Relaxed structures: P63/mmc Nb2AlC(10-10) on Cmcm NiB(010)

1 cell of Nb2AlC(10-10) on 5 of NiB(010), with [1-210] along [001]; the film is strained by +4.4% and −4.4% in the plane and +0.3% along its normal. The learned potential PET-MAD placed the film on the substrate, for up to three pairs of terminations. DFT then relaxed up to 6 Å on each side of the interface, with the rest of the substrate held and the rest of the film rigid, and the same atoms of each slab alone.

The interface (10 Al, 30 B, 10 C, 20 Nb and 30 Ni atoms), relaxed in r2SCAN+rVV10:
100
Lattice="0 2.959 0 -14.5397 0 0 0 0 38.4" pbc="T T F"
Ni -14.538 0.741 7.329
Ni -11.63 0.741 7.329
Ni -8.722 0.741 7.329
Ni -5.814 0.741 7.329
Ni -2.906 0.741 7.329
B -13.085 2.22 7.74
B -10.177 2.22 7.74
B -7.269 2.22 7.74
B -4.362 2.22 7.74
B -1.453 2.22 7.74
B -13.085 0.741 8.768
B -10.177 0.741 8.768
B -7.269 0.741 8.768
B -4.361 0.741 8.768
B -1.453 0.741 8.768
Ni -11.633 2.22 9.377
Ni -8.725 2.22 9.377
Ni -5.817 2.22 9.377
Ni -2.91 2.22 9.377
Ni -0.002 2.22 9.377
Ni -13.088 0.74 10.864
Ni -10.18 0.74 10.864
Ni -7.272 0.74 10.864
Ni -4.364 0.74 10.864
Ni -1.456 0.74 10.864
B -11.632 2.219 11.426
B -8.724 2.219 11.426
B -5.816 2.219 11.426
B -2.908 2.219 11.426
B 0 2.219 11.426
B -11.657 0.74 12.404
B -8.701 0.74 12.405
B -5.789 0.74 12.442
B -0.029 0.74 12.442
B -2.909 0.74 12.462
Ni -13.163 2.219 13.005
Ni -10.178 2.219 12.953
Ni -7.193 2.219 13.005
Ni -4.337 2.219 13.031
Ni -1.48 2.219 13.031
Ni -11.691 0.74 14.405
Ni -8.666 0.74 14.406
Ni -5.742 0.74 14.558
Ni -2.909 0.74 14.577
Ni -0.076 0.74 14.558
B -10.179 2.219 14.924
B -13.219 2.219 15.091
B -7.139 2.219 15.091
B -4.34 2.219 15.243
B -1.479 2.219 15.243
B -10.179 0.74 15.915
B -13.146 0.74 16.11
B -7.213 0.739 16.11
B -4.345 0.74 16.247
B -1.474 0.74 16.246
Ni -11.614 2.219 16.368
Ni -8.744 2.219 16.368
Ni -2.909 2.219 16.749
Ni -5.735 2.219 16.88
Ni -0.085 2.219 16.879
Al -10.18 2.219 18.25
Nb -12.629 0.74 18.387
Nb -7.732 0.739 18.387
C -14.006 2.22 19.022
C -6.356 2.218 19.024
Nb -5.204 0.738 19.998
Nb -0.621 0.74 19.995
Al -10.183 0.739 20.434
Nb -12.587 2.221 20.966
Nb -7.779 2.216 20.966
Al -2.912 2.219 20.986
C -13.891 0.741 21.804
C -6.477 0.737 21.806
Nb -5.239 2.218 22.748
Nb -0.586 2.219 22.749
Al -10.181 2.219 22.818
Nb -7.835 0.725 23.616
Al -2.915 0.743 23.649
Nb -12.527 0.752 23.612
C -13.817 2.218 24.521
C -6.548 2.218 24.522
Al -10.185 0.75 25.394
Nb -0.566 0.724 25.432
Nb -5.257 0.751 25.429
Nb -12.52 2.217 26.283
Nb -7.843 2.22 26.288
Al -2.913 2.219 26.311
C -13.811 0.737 27.184
C -6.553 0.741 27.182
Al -10.183 2.227 28.077
Nb -5.23 2.221 28.071
Nb -0.594 2.215 28.072
Al -2.912 0.741 28.905
Nb -12.633 0.737 28.96
Nb -7.729 0.743 28.963
C -13.733 2.218 29.987
C -6.629 2.223 29.989
Nb -5.25 0.742 30.588
Nb -0.576 0.738 30.585
Al -2.912 2.223 31.273

The strained slab of P63/mmc Nb2AlC(10-10) alone (10 Al, 10 C and 20 Nb atoms), relaxed in r2SCAN+rVV10:
40
Lattice="0 2.959 0 -14.5397 0 0 0 0 26.88" pbc="T T F"
Al -10.194 2.219 6.545
Nb -12.505 0.74 7.344
Nb -7.884 0.738 7.346
C -13.899 2.219 7.95
C -6.49 2.217 7.951
Al -10.194 0.739 9.036
Nb -5.346 0.737 8.958
Nb -0.504 0.74 8.957
Nb -12.535 2.221 9.866
Nb -7.854 2.215 9.868
Al -2.925 2.218 9.859
C -13.851 0.741 10.746
C -6.538 0.736 10.747
Al -10.193 2.218 11.62
Nb -5.263 2.217 11.668
Nb -0.586 2.219 11.668
Nb -7.847 0.724 12.535
Nb -12.538 0.752 12.531
Al -2.926 0.742 12.569
C -13.829 2.218 13.44
C -6.56 2.218 13.441
Al -10.197 0.749 14.313
Nb -5.269 0.751 14.348
Nb -0.578 0.724 14.351
Nb -12.531 2.217 15.202
Nb -7.855 2.22 15.207
Al -2.925 2.218 15.23
C -13.823 0.736 16.103
C -6.564 0.741 16.102
Al -10.195 2.226 16.996
Nb -5.242 2.22 16.991
Nb -0.605 2.214 16.991
Al -2.924 0.741 17.824
Nb -12.645 0.736 17.879
Nb -7.741 0.742 17.882
C -13.745 2.217 18.906
C -6.641 2.223 18.908
Nb -5.262 0.741 19.507
Nb -0.588 0.738 19.504
Al -2.924 2.223 20.192
